Relaxed structures: Fm-3m Al(111) on Cmcm Al2TiO5(011)

14 cells of Al(111) on 2 of Al2TiO5(011), with [2-31] along [100]; the film is strained by +4.1% and −3.5% in the plane and +0.2% along its normal. The learned potential PET-MAD placed the film on the substrate, for up to three pairs of terminations. DFT then relaxed up to 6 Å on each side of the interface, with the rest of the substrate held and the rest of the film rigid, and the same atoms of each slab alone.

The interface (Al132O120Ti24), relaxed in r2SCAN+rVV10:
276
Lattice="7.1802 0 0 0 13.4145 0 0 0 48" pbc="T T F"
O 1.794 4.045 7.116
O 5.385 4.045 7.116
O 3.587 6.418 7.459
O 7.177 6.418 7.459
Ti 3.589 4.654 7.616
Ti 7.179 4.654 7.616
Al 1.795 2.239 7.845
Al 5.385 2.239 7.845
O 0 2.455 7.863
O 3.59 2.455 7.863
O 1.794 0.435 8.032
O 5.384 0.435 8.032
Al 3.589 7.832 8.532
Al 7.179 7.832 8.532
O 3.589 9.707 8.583
O 7.179 9.707 8.583
O 1.793 8.042 8.811
O 5.383 8.042 8.811
Al 1.794 9.977 9.132
Al 5.384 9.977 9.132
O 3.589 4.511 9.4
O 7.179 4.511 9.4
Ti 1.794 0.113 9.744
Ti 5.384 0.113 9.744
O 1.795 2.381 9.7
O 5.385 2.381 9.7
O 1.794 11.673 9.807
O 5.384 11.673 9.807
Al -0.001 2.61 9.937
Al 3.59 2.61 9.937
O 0 0.663 10.377
O 3.59 0.663 10.377
O 0 7.181 10.39
O 3.59 7.181 10.39
Ti 1.796 7.689 10.929
Ti 5.386 7.689 10.929
O 1.794 9.512 10.925
O 5.384 9.512 10.925
Al 0 5.22 11.063
Al 3.59 5.22 11.063
O 1.795 5.596 11.281
O 5.385 5.596 11.281
O 0 3.41 11.556
O 3.59 3.41 11.556
Al 1.795 11.203 11.693
Al 5.385 11.203 11.693
O 1.794 13.104 12.031
O 5.384 13.104 12.031
O 0 11.371 12.104
O 3.59 11.371 12.104
Al 3.589 13.339 12.434
Al 7.179 13.339 12.434
O 1.795 7.673 12.722
O 5.385 7.673 12.722
O 0 5.478 12.994
O 3.59 5.478 12.994
Al 1.795 5.852 13.239
Al 5.385 5.852 13.239
O 0 1.543 13.319
O 3.59 1.543 13.319
Ti 0 3.376 13.369
Ti 3.59 3.376 13.369
O 1.795 10.405 13.702
O 5.385 10.405 13.702
O 1.795 3.897 13.908
O 5.385 3.897 13.908
Ti 0 10.926 14.241
Ti 3.59 10.926 14.241
O 0 12.759 14.29
O 3.59 12.759 14.29
Al 1.795 8.45 14.37
Al 5.385 8.45 14.37
O 0 8.825 14.616
O 3.59 8.825 14.616
O 1.795 6.629 14.887
O 5.385 6.629 14.887
Al 0 0.966 15.122
Al 3.59 0.966 15.122
O 1.795 1.199 15.504
O 5.385 1.199 15.504
O 0 2.931 15.457
O 3.59 2.931 15.457
Al 1.795 3.164 15.839
Al 5.385 3.164 15.839
O 0 10.915 16.074
O 3.59 10.915 16.074
O 1.795 8.72 16.346
O 5.385 8.72 16.346
Al 0 9.095 16.591
Al 3.59 9.095 16.591
O 1.795 4.785 16.671
O 5.385 4.785 16.671
Ti 1.795 6.619 16.721
Ti 5.385 6.619 16.721
O 0 0.233 17.053
O 3.59 0.233 17.053
O 0 7.14 17.26
O 3.59 7.14 17.26
Ti 1.795 0.754 17.592
Ti 5.385 0.754 17.592
O 1.795 2.587 17.642
O 5.385 2.587 17.642
Al 0 11.693 17.722
Al 3.59 11.693 17.722
O 1.795 12.067 17.968
O 5.385 12.067 17.968
O 0 9.872 18.239
O 3.59 9.872 18.239
Al 1.795 4.209 18.474
Al 5.385 4.209 18.474
O 1.795 6.174 18.809
O 5.385 6.174 18.809
O 0 4.442 18.856
O 3.59 4.442 18.856
Al 0 6.407 19.191
Al 3.59 6.407 19.191
O 1.795 0.744 19.426
O 5.385 0.744 19.426
O 0 11.963 19.698
O 3.59 11.963 19.698
Al 1.795 12.337 19.943
Al 5.385 12.337 19.943
O 0 8.028 20.023
O 3.59 8.028 20.023
Ti 0 9.861 20.073
Ti 3.59 9.861 20.073
O 1.795 3.476 20.405
O 5.385 3.476 20.405
O 1.795 10.383 20.612
O 5.385 10.383 20.612
Ti 0 3.997 20.944
Ti 3.59 3.997 20.944
O 0 5.83 20.994
O 3.59 5.83 20.994
Al 1.795 1.521 21.074
Al 5.385 1.521 21.074
O 0 1.895 21.319
O 3.59 1.895 21.319
O 1.79 13.104 21.587
O 5.394 13.107 21.579
Al 3.595 7.448 21.869
Al 7.173 7.444 21.875
O 0.004 9.403 22.205
O 3.583 9.41 22.208
O 1.798 7.674 22.31
O 5.381 7.684 22.262
Al 1.793 9.594 22.623
Al 5.385 9.597 22.613
O 0.012 3.976 22.77
O 3.58 3.993 22.76
O 1.799 1.775 23.042
O 5.386 1.77 23.012
Al 3.597 2.169 23.245
Al 7.178 2.158 23.253
O 1.787 11.251 23.402
O 5.406 11.275 23.379
Ti 1.796 13.097 23.393
Ti 5.401 13.105 23.386
O 3.598 0.164 23.927
O 0.009 6.727 23.889
O 3.565 6.732 23.926
O 0.01 0.197 23.962
Al 3.606 4.739 24.423
Al 7.156 4.727 24.419
Ti 1.777 7.23 24.498
Ti 5.382 7.255 24.522
O 1.794 9.071 24.536
O 5.398 9.112 24.464
O 5.384 5.081 24.643
O 1.789 5.055 24.663
O 7.092 2.838 24.909
O 3.663 2.881 24.878
Al 1.802 10.779 25.195
Al 5.409 10.782 25.175
O 1.801 12.71 25.51
O 5.409 12.721 25.511
O 0.013 11.033 25.723
O 3.608 11.029 25.684
Al 0.016 12.906 25.825
Al 3.605 12.884 25.76
O 5.398 7.081 26.258
O 3.611 4.942 26.399
O 7.15 4.878 26.388
O 1.666 6.99 26.4
Al 1.801 5.109 26.543
Al 5.378 5.3 26.6
Ti 3.59 2.647 26.685
Ti 0.005 2.744 26.722
O 3.614 0.885 26.802
O 1.805 3.25 26.908
O 0.063 0.863 27.025
O 5.361 3.237 27.279
Al 1.376 7.342 28.17
Al 0.194 0.872 28.95
Al 5.302 3.099 29.179
Al 3.179 5.195 29.333
Al 5.95 6.017 29.339
Al 3.81 7.92 29.326
Al 6.424 8.787 29.255
Al 1.77 9.792 29.298
Al 4.339 10.711 29.3
Al 4.801 0.147 29.421
Al 0.697 4.008 29.429
Al 6.87 11.595 29.363
Al 2.264 12.556 29.405
Al 2.735 2.091 29.52
Al 6.914 2.672 31.612
Al 2.29 3.728 31.643
Al 4.879 4.629 31.587
Al 0.266 5.622 31.637
Al 2.827 6.566 31.646
Al 5.401 7.514 31.607
Al 0.787 8.46 31.593
Al 3.349 9.421 31.603
Al 5.907 10.354 31.626
Al 1.287 11.332 31.647
Al 6.428 13.252 31.608
Al 1.779 0.781 31.678
Al 4.356 1.774 31.655
Al 3.863 12.278 31.654
Al 3.394 0.462 33.903
Al 5.958 1.421 33.903
Al 1.343 2.379 33.903
Al 3.907 3.337 33.903
Al 6.471 4.295 33.903
Al 1.856 5.253 33.903
Al 4.42 6.211 33.903
Al 6.984 7.17 33.903
Al 2.368 8.128 33.903
Al 4.933 9.086 33.903
Al 0.317 10.044 33.903
Al 2.881 11.002 33.903
Al 5.446 11.96 33.903
Al 0.83 12.919 33.903
Al 4.933 0.143 36.203
Al 0.317 1.101 36.203
Al 2.881 2.059 36.203
Al 5.446 3.018 36.203
Al 0.83 3.976 36.203
Al 3.394 4.934 36.203
Al 5.958 5.892 36.203
Al 1.343 6.85 36.203
Al 3.907 7.808 36.203
Al 6.471 8.767 36.203
Al 1.856 9.725 36.203
Al 4.42 10.683 36.203
Al 6.984 11.641 36.203
Al 2.368 12.599 36.203
Al 1.9 0.757 38.493
Al 4.464 1.716 38.493
Al 7.028 2.674 38.493
Al 2.413 3.632 38.493
Al 4.977 4.59 38.493
Al 0.361 5.548 38.493
Al 2.925 6.507 38.493
Al 5.49 7.465 38.493
Al 0.874 8.423 38.493
Al 3.438 9.381 38.493
Al 6.003 10.339 38.493
Al 1.387 11.297 38.493
Al 3.951 12.256 38.493
Al 6.516 13.214 38.493
Al 3.458 0.42 40.81
Al 6.023 1.378 40.81
Al 1.407 2.336 40.81
Al 3.971 3.294 40.81
Al 6.535 4.253 40.81
Al 1.92 5.211 40.81
Al 4.484 6.169 40.81
Al 7.048 7.127 40.81
Al 2.433 8.085 40.81
Al 4.997 9.043 40.81
Al 0.381 10.002 40.81
Al 2.945 10.96 40.81
Al 5.51 11.918 40.81
Al 0.894 12.876 40.81

The strained slab of Fm-3m Al(111) alone (Al84), relaxed in r2SCAN+rVV10:
84
Lattice="7.1802 0 0 0 13.4145 0 0 0 25.6" pbc="T T F"
Al 4.844 0.145 7.085
Al 0.228 1.103 7.085
Al 2.793 2.062 7.085
Al 5.357 3.019 7.085
Al 0.741 3.978 7.085
Al 3.306 4.936 7.085
Al 5.87 5.894 7.086
Al 1.254 6.852 7.085
Al 3.818 7.811 7.086
Al 6.383 8.768 7.085
Al 1.767 9.727 7.085
Al 4.331 10.685 7.085
Al 6.896 11.643 7.085
Al 2.28 12.601 7.085
Al 1.817 0.769 9.381
Al 4.382 1.728 9.381
Al 6.946 2.686 9.381
Al 2.33 3.644 9.381
Al 4.894 4.602 9.381
Al 0.279 5.56 9.381
Al 2.843 6.518 9.381
Al 5.407 7.477 9.381
Al 0.791 8.435 9.381
Al 3.356 9.393 9.381
Al 5.92 10.351 9.381
Al 1.304 11.309 9.381
Al 3.869 12.268 9.381
Al 6.433 13.226 9.381
Al 3.392 0.422 11.652
Al 5.956 1.381 11.652
Al 1.341 2.339 11.652
Al 3.905 3.297 11.652
Al 6.469 4.255 11.652
Al 1.853 5.213 11.652
Al 4.418 6.172 11.652
Al 6.982 7.13 11.652
Al 2.366 8.088 11.652
Al 4.931 9.046 11.652
Al 0.315 10.004 11.652
Al 2.879 10.962 11.652
Al 5.444 11.921 11.652
Al 0.828 12.879 11.652
Al 4.931 0.103 13.952
Al 0.315 1.061 13.952
Al 2.879 2.019 13.952
Al 5.444 2.978 13.952
Al 0.828 3.936 13.952
Al 3.392 4.894 13.952
Al 5.956 5.852 13.952
Al 1.341 6.81 13.952
Al 3.905 7.769 13.952
Al 6.469 8.727 13.952
Al 1.853 9.685 13.952
Al 4.418 10.643 13.952
Al 6.982 11.601 13.952
Al 2.366 12.559 13.952
Al 1.898 0.718 16.242
Al 4.462 1.676 16.242
Al 7.026 2.634 16.242
Al 2.41 3.592 16.242
Al 4.975 4.55 16.242
Al 0.359 5.508 16.242
Al 2.923 6.467 16.242
Al 5.488 7.425 16.242
Al 0.872 8.383 16.242
Al 3.436 9.341 16.242
Al 6 10.299 16.242
Al 1.385 11.258 16.242
Al 3.949 12.216 16.242
Al 6.513 13.174 16.242
Al 3.456 0.38 18.558
Al 6.021 1.338 18.558
Al 1.405 2.296 18.558
Al 3.969 3.255 18.558
Al 6.533 4.213 18.558
Al 1.918 5.171 18.558
Al 4.482 6.129 18.558
Al 7.046 7.087 18.558
Al 2.43 8.045 18.558
Al 4.995 9.004 18.558
Al 0.379 9.962 18.558
Al 2.943 10.92 18.558
Al 5.508 11.878 18.558
Al 0.892 12.836 18.558
